Relaxed structures from a DFT study of cyclo[C(CH(CH2)(CH3))CHCHC(CH3)CHCH] adsorbed on Ru(10-15)

They can include metastable forms and reference structures, such as a clean host or a free molecule. Learned potentials proposed many of the starting structures, and made any amorphous part.

A slab (C10H13Ru100), relaxed in rev-vdW-DF2 with the first 50 atoms held:
123
Lattice="14.2115 0 0 -6.4626 11.9131 0 0 0 25" pbc="T T F"
Ru 7.378 0.919 6
Ru 6.086 3.301 6
Ru 4.793 5.684 6
Ru 3.501 8.067 6
Ru 2.208 10.449 6
Ru 0.273 0.148 6.134
Ru -1.02 2.53 6.134
Ru -2.312 4.913 6.134
Ru -3.605 7.296 6.134
Ru -4.897 9.678 6.134
Ru 4.793 1.058 6.803
Ru 3.501 3.441 6.803
Ru 2.208 5.824 6.803
Ru 0.916 8.206 6.803
Ru -0.377 10.589 6.803
Ru 11.899 0.287 6.937
Ru 10.607 2.67 6.937
Ru 9.314 5.053 6.937
Ru 8.022 7.435 6.937
Ru 6.729 9.818 6.937
Ru 2.208 1.198 7.607
Ru 0.916 3.581 7.607
Ru -0.377 5.963 7.607
Ru -1.669 8.346 7.607
Ru -2.962 10.729 7.607
Ru 9.314 0.427 7.741
Ru 8.022 2.81 7.741
Ru 6.729 5.192 7.741
Ru 5.437 7.575 7.741
Ru 4.144 9.957 7.741
Ru -0.377 1.338 8.411
Ru -1.669 3.72 8.411
Ru -2.962 6.103 8.411
Ru -4.254 8.485 8.411
Ru -5.547 10.868 8.411
Ru 6.729 0.567 8.544
Ru 5.437 2.949 8.544
Ru 4.144 5.332 8.544
Ru 2.852 7.714 8.544
Ru 1.559 10.097 8.544
Ru 11.25 1.477 9.214
Ru 9.957 3.86 9.214
Ru 8.665 6.242 9.214
Ru 7.372 8.625 9.214
Ru 6.08 11.008 9.214
Ru 4.144 0.706 9.348
Ru 2.852 3.089 9.348
Ru 1.559 5.471 9.348
Ru 0.267 7.854 9.348
Ru -1.026 10.237 9.348
Ru 8.668 1.62 10.007
Ru 7.378 4.007 10.011
Ru 6.087 6.389 10.011
Ru 4.799 8.769 10.015
Ru 3.504 11.149 10.01
Ru 1.569 0.853 10.124
Ru 0.276 3.232 10.121
Ru -1.017 5.616 10.12
Ru -2.31 7.998 10.121
Ru -3.598 10.381 10.112
Ru 6.08 1.757 10.798
Ru 4.792 4.14 10.798
Ru 3.494 6.522 10.798
Ru 2.202 8.909 10.796
Ru 0.909 11.288 10.796
Ru 11.903 3.362 10.929
Ru 9.292 8.123 10.942
Ru 8 10.507 10.939
Ru 13.165 0.986 10.951
Ru 10.592 5.746 10.95
Ru 3.477 1.885 11.649
Ru 2.186 4.265 11.649
Ru 0.892 6.653 11.646
Ru -0.399 9.038 11.648
Ru -1.691 11.42 11.649
Ru 10.585 1.1 11.713
Ru 9.282 3.507 11.704
Ru 8.013 5.888 11.725
Ru 6.713 8.263 11.744
Ru 5.416 10.647 11.739
Ru 0.888 2.004 12.329
Ru -0.353 4.428 12.324
Ru -1.718 6.818 12.331
Ru -3.008 9.169 12.338
Ru -4.289 11.541 12.329
Ru 7.965 1.236 12.472
Ru 6.678 3.622 12.475
Ru 5.384 6.006 12.473
Ru 4.089 8.388 12.475
Ru 2.8 10.774 12.472
Ru 11.29 4.585 13.133
Ru 10.059 6.997 13.134
Ru 8.689 9.367 13.094
Ru 7.444 11.71 13.089
Ru 5.488 1.439 13.237
Ru 12.578 2.201 13.156
Ru 4.192 3.818 13.235
Ru 2.901 6.197 13.237
Ru 1.607 8.576 13.233
Ru 0.319 10.961 13.236
H 9.477 2.507 14.73
C 10.486 2.9 14.893
H 8.55 4.672 14.983
C 11.551 1.95 15.083
C -1.147 3.842 15.146
C 9.509 6.588 15.115
H -0.127 4.239 15.211
C 10.621 4.294 15.17
C -2.238 4.783 15.213
H 11.293 0.905 15.268
C 12.883 2.433 15.319
H 8.554 7.102 15.326
C 9.4 5.118 15.535
H -2.017 5.815 15.489
H 0.747 1.913 15.64
H 13.84 0.521 15.672
H 10.302 7.114 15.685
C -0.258 1.586 15.948
H -0.318 1.646 17.05
C 9.11 4.985 17.043
H 8.981 3.929 17.33
H 8.188 5.527 17.302
H 9.935 5.407 17.638

A slab (C10H13Ru100), relaxed in rev-vdW-DF2 with the first 50 atoms held:
123
Lattice="14.2115 0 0 -6.4626 11.9131 0 0 0 25" pbc="T T F"
Ru 7.378 0.919 6
Ru 6.086 3.301 6
Ru 4.793 5.684 6
Ru 3.501 8.067 6
Ru 2.208 10.449 6
Ru 0.273 0.148 6.134
Ru -1.02 2.53 6.134
Ru -2.312 4.913 6.134
Ru -3.605 7.296 6.134
Ru -4.897 9.678 6.134
Ru 4.793 1.058 6.803
Ru 3.501 3.441 6.803
Ru 2.208 5.824 6.803
Ru 0.916 8.206 6.803
Ru -0.377 10.589 6.803
Ru 11.899 0.287 6.937
Ru 10.607 2.67 6.937
Ru 9.314 5.053 6.937
Ru 8.022 7.435 6.937
Ru 6.729 9.818 6.937
Ru 2.208 1.198 7.607
Ru 0.916 3.581 7.607
Ru -0.377 5.963 7.607
Ru -1.669 8.346 7.607
Ru -2.962 10.729 7.607
Ru 9.314 0.427 7.741
Ru 8.022 2.81 7.741
Ru 6.729 5.192 7.741
Ru 5.437 7.575 7.741
Ru 4.144 9.957 7.741
Ru -0.377 1.338 8.411
Ru -1.669 3.72 8.411
Ru -2.962 6.103 8.411
Ru -4.254 8.485 8.411
Ru -5.547 10.868 8.411
Ru 6.729 0.567 8.544
Ru 5.437 2.949 8.544
Ru 4.144 5.332 8.544
Ru 2.852 7.714 8.544
Ru 1.559 10.097 8.544
Ru 11.25 1.477 9.214
Ru 9.957 3.86 9.214
Ru 8.665 6.242 9.214
Ru 7.372 8.625 9.214
Ru 6.08 11.008 9.214
Ru 4.144 0.706 9.348
Ru 2.852 3.089 9.348
Ru 1.559 5.471 9.348
Ru 0.267 7.854 9.348
Ru -1.026 10.237 9.348
Ru 8.671 1.625 10.011
Ru 7.384 4.007 10.014
Ru 6.09 6.385 10.012
Ru 4.795 8.767 10.01
Ru 3.497 11.147 10.005
Ru 1.569 0.849 10.122
Ru 0.276 3.234 10.122
Ru -1.014 5.616 10.123
Ru -2.307 7.999 10.113
Ru -3.6 10.379 10.121
Ru 6.082 1.755 10.796
Ru 4.787 4.141 10.797
Ru 3.496 6.526 10.797
Ru 2.2 8.907 10.798
Ru 0.91 11.287 10.795
Ru 13.181 0.988 10.924
Ru 11.887 3.355 10.948
Ru 10.588 5.742 10.943
Ru 9.289 8.128 10.943
Ru 8.01 10.512 10.956
Ru 3.479 1.889 11.647
Ru 2.183 4.272 11.649
Ru 0.891 6.654 11.648
Ru -0.398 9.034 11.649
Ru -1.693 11.416 11.647
Ru 10.572 1.117 11.714
Ru 9.294 3.498 11.738
Ru 8.001 5.885 11.743
Ru 6.718 8.272 11.72
Ru 5.417 10.633 11.713
Ru 0.911 2.04 12.318
Ru -0.414 4.434 12.329
Ru -1.712 6.792 12.331
Ru -3.007 9.158 12.341
Ru -4.253 11.537 12.33
Ru 7.968 1.24 12.472
Ru 6.677 3.622 12.474
Ru 5.383 6.005 12.473
Ru 4.088 8.391 12.471
Ru 2.794 10.767 12.472
Ru 12.585 2.201 13.145
Ru 11.289 4.611 13.094
Ru 9.998 6.946 13.095
Ru 8.766 9.385 13.132
Ru 7.415 11.739 13.144
Ru 5.481 1.434 13.234
Ru 4.194 3.816 13.236
Ru 2.902 6.196 13.235
Ru 1.613 8.579 13.237
Ru 0.315 10.967 13.235
H 10.612 0.721 14.817
C 11.697 0.836 14.88
H 5.514 10.581 14.94
C 6.041 11.538 14.916
H 6.995 8.809 15.024
C 0.26 0.985 15.129
C -0.554 2.201 15.143
C 8.044 9.15 15.084
H 1.335 1.093 15.298
C 12.235 2.099 15.274
C 7.421 11.609 15.303
H -0.057 3.142 15.391
H 10.338 3.112 15.476
H 11.775 4.2 15.553
H 8.627 8.337 15.557
C 11.378 3.2 15.83
C 8.184 10.443 15.902
H -4.962 10.736 15.912
H 11.362 3.169 16.934
H 6.678 9.927 17.401
C 7.734 10.233 17.363
H 8.336 9.444 17.837
H 7.849 11.157 17.951

A slab (C10H13Ru100), relaxed in rev-vdW-DF2 with the first 50 atoms held:
123
Lattice="14.2115 0 0 -6.4626 11.9131 0 0 0 25" pbc="T T F"
Ru 7.378 0.919 6
Ru 6.086 3.301 6
Ru 4.793 5.684 6
Ru 3.501 8.067 6
Ru 2.208 10.449 6
Ru 0.273 0.148 6.134
Ru -1.02 2.53 6.134
Ru -2.312 4.913 6.134
Ru -3.605 7.296 6.134
Ru -4.897 9.678 6.134
Ru 4.793 1.058 6.803
Ru 3.501 3.441 6.803
Ru 2.208 5.824 6.803
Ru 0.916 8.206 6.803
Ru -0.377 10.589 6.803
Ru 11.899 0.287 6.937
Ru 10.607 2.67 6.937
Ru 9.314 5.053 6.937
Ru 8.022 7.435 6.937
Ru 6.729 9.818 6.937
Ru 2.208 1.198 7.607
Ru 0.916 3.581 7.607
Ru -0.377 5.963 7.607
Ru -1.669 8.346 7.607
Ru -2.962 10.729 7.607
Ru 9.314 0.427 7.741
Ru 8.022 2.81 7.741
Ru 6.729 5.192 7.741
Ru 5.437 7.575 7.741
Ru 4.144 9.957 7.741
Ru -0.377 1.338 8.411
Ru -1.669 3.72 8.411
Ru -2.962 6.103 8.411
Ru -4.254 8.485 8.411
Ru -5.547 10.868 8.411
Ru 6.729 0.567 8.544
Ru 5.437 2.949 8.544
Ru 4.144 5.332 8.544
Ru 2.852 7.714 8.544
Ru 1.559 10.097 8.544
Ru 11.25 1.477 9.214
Ru 9.957 3.86 9.214
Ru 8.665 6.242 9.214
Ru 7.372 8.625 9.214
Ru 6.08 11.008 9.214
Ru 4.144 0.706 9.348
Ru 2.852 3.089 9.348
Ru 1.559 5.471 9.348
Ru 0.267 7.854 9.348
Ru -1.026 10.237 9.348
Ru 8.668 1.619 10.007
Ru 7.378 4.008 10.01
Ru 6.091 6.39 10.014
Ru 4.798 8.768 10.013
Ru 3.504 11.149 10.011
Ru 1.569 0.848 10.121
Ru 0.276 3.23 10.12
Ru -1.016 5.614 10.121
Ru -2.307 7.996 10.124
Ru -3.599 10.383 10.112
Ru 6.079 1.757 10.797
Ru 4.789 4.139 10.796
Ru 3.493 6.524 10.798
Ru 2.204 8.91 10.798
Ru 0.909 11.289 10.799
Ru 11.893 3.379 10.93
Ru 9.292 8.125 10.939
Ru 8 10.508 10.94
Ru 13.177 0.981 10.95
Ru 10.588 5.733 10.953
Ru 3.48 1.887 11.648
Ru 2.183 4.27 11.646
Ru 0.889 6.657 11.65
Ru -0.403 9.036 11.649
Ru -1.69 11.417 11.649
Ru 10.586 1.103 11.703
Ru 9.278 3.508 11.713
Ru 8.002 5.882 11.74
Ru 6.71 8.268 11.744
Ru 5.428 10.655 11.724
Ru 0.898 1.997 12.331
Ru -0.361 4.439 12.323
Ru -1.716 6.803 12.331
Ru -3.007 9.176 12.329
Ru -4.296 11.546 12.338
Ru 7.962 1.241 12.472
Ru 6.678 3.623 12.472
Ru 5.382 6.005 12.474
Ru 4.091 8.389 12.474
Ru 2.798 10.774 12.474
Ru 12.582 2.198 13.134
Ru 9.997 7.005 13.089
Ru 8.71 9.326 13.093
Ru 7.472 11.766 13.135
Ru 5.485 1.438 13.236
Ru 4.187 3.817 13.232
Ru 11.287 4.579 13.158
Ru 2.901 6.199 13.237
Ru 1.609 8.579 13.235
Ru 0.321 10.963 13.237
H 9.851 1.788 14.711
C 10.72 2.432 14.879
H 4.71 11.766 14.992
C 10.484 3.839 15.067
C 6.841 11.543 15.122
C 11.969 1.802 15.169
C -1.108 2.685 15.214
C -1.323 4.112 15.157
H 9.46 4.18 15.235
H -0.445 4.763 15.235
C 11.599 4.707 15.326
H 6.762 10.463 15.342
C 12.007 0.331 15.541
H -0.119 2.322 15.496
H 14.175 0.021 15.685
H 10.488 6.538 15.657
H -1.949 6.737 15.674
C -2.77 6.062 15.956
C 11.741 0.166 17.05
H -2.783 5.975 17.058
H 10.784 0.629 17.336
H 5.238 11.012 17.314
H 12.543 0.636 17.641

A slab (C10H13Ru100), relaxed in rev-vdW-DF2 with the first 50 atoms held:
123
Lattice="14.2115 0 0 -6.4626 11.9131 0 0 0 25" pbc="T T F"
Ru 7.378 0.919 6
Ru 6.086 3.301 6
Ru 4.793 5.684 6
Ru 3.501 8.067 6
Ru 2.208 10.449 6
Ru 0.273 0.148 6.134
Ru -1.02 2.53 6.134
Ru -2.312 4.913 6.134
Ru -3.605 7.296 6.134
Ru -4.897 9.678 6.134
Ru 4.793 1.058 6.803
Ru 3.501 3.441 6.803
Ru 2.208 5.824 6.803
Ru 0.916 8.206 6.803
Ru -0.377 10.589 6.803
Ru 11.899 0.287 6.937
Ru 10.607 2.67 6.937
Ru 9.314 5.053 6.937
Ru 8.022 7.435 6.937
Ru 6.729 9.818 6.937
Ru 2.208 1.198 7.607
Ru 0.916 3.581 7.607
Ru -0.377 5.963 7.607
Ru -1.669 8.346 7.607
Ru -2.962 10.729 7.607
Ru 9.314 0.427 7.741
Ru 8.022 2.81 7.741
Ru 6.729 5.192 7.741
Ru 5.437 7.575 7.741
Ru 4.144 9.957 7.741
Ru -0.377 1.338 8.411
Ru -1.669 3.72 8.411
Ru -2.962 6.103 8.411
Ru -4.254 8.485 8.411
Ru -5.547 10.868 8.411
Ru 6.729 0.567 8.544
Ru 5.437 2.949 8.544
Ru 4.144 5.332 8.544
Ru 2.852 7.714 8.544
Ru 1.559 10.097 8.544
Ru 11.25 1.477 9.214
Ru 9.957 3.86 9.214
Ru 8.665 6.242 9.214
Ru 7.372 8.625 9.214
Ru 6.08 11.008 9.214
Ru 4.144 0.706 9.348
Ru 2.852 3.089 9.348
Ru 1.559 5.471 9.348
Ru 0.267 7.854 9.348
Ru -1.026 10.237 9.348
Ru 8.671 1.625 10.011
Ru 7.384 4.007 10.014
Ru 6.09 6.386 10.012
Ru 4.796 8.767 10.011
Ru 3.498 11.148 10.005
Ru 1.569 0.85 10.122
Ru 0.276 3.234 10.121
Ru -1.014 5.616 10.123
Ru -2.307 7.999 10.113
Ru -3.6 10.38 10.121
Ru 6.081 1.755 10.797
Ru 4.787 4.141 10.797
Ru 3.497 6.526 10.797
Ru 2.201 8.907 10.799
Ru 0.911 11.287 10.796
Ru 13.182 0.987 10.926
Ru 11.886 3.355 10.947
Ru 10.588 5.741 10.943
Ru 9.289 8.125 10.935
Ru 8.007 10.513 10.955
Ru 3.48 1.888 11.648
Ru 2.183 4.272 11.649
Ru 0.891 6.655 11.649
Ru -1.692 11.416 11.648
Ru 10.572 1.116 11.714
Ru 9.294 3.497 11.738
Ru 8.001 5.887 11.743
Ru 6.722 8.272 11.72
Ru -0.398 9.035 11.65
Ru 5.418 10.632 11.715
Ru 0.914 2.043 12.318
Ru -0.416 4.435 12.328
Ru -1.712 6.792 12.33
Ru -3.01 9.156 12.338
Ru -4.255 11.537 12.328
Ru 7.969 1.24 12.472
Ru 6.678 3.622 12.473
Ru 5.383 6.004 12.474
Ru 4.09 8.392 12.472
Ru 2.796 10.768 12.472
Ru 12.585 2.205 13.142
Ru 11.289 4.612 13.094
Ru 9.997 6.948 13.094
Ru 8.773 9.385 13.135
Ru 7.419 11.742 13.149
Ru 5.482 1.434 13.235
Ru 4.194 3.816 13.236
Ru 2.902 6.196 13.235
Ru 1.613 8.58 13.237
Ru 0.316 10.967 13.236
H 10.668 0.633 14.837
C 11.747 0.797 14.908
H 5.657 10.563 15.04
C 6.142 11.539 14.969
C 0.295 1.083 15.101
C -0.574 2.26 15.13
H 7.119 8.894 15.093
C 8.17 9.23 15.137
H 1.366 1.258 15.219
H -3.899 11.146 15.223
C 12.223 2.093 15.27
C 7.528 11.682 15.321
H -0.115 3.222 15.374
H 10.281 3.018 15.472
H 11.663 4.175 15.521
H 8.75 8.424 15.623
C 11.318 3.159 15.815
C 8.33 10.539 15.931
C -4.411 10.891 16.168
H -3.886 10.024 16.594
H 11.313 3.148 16.92
H 7.88 10.37 16.936
H -4.3 11.733 16.868
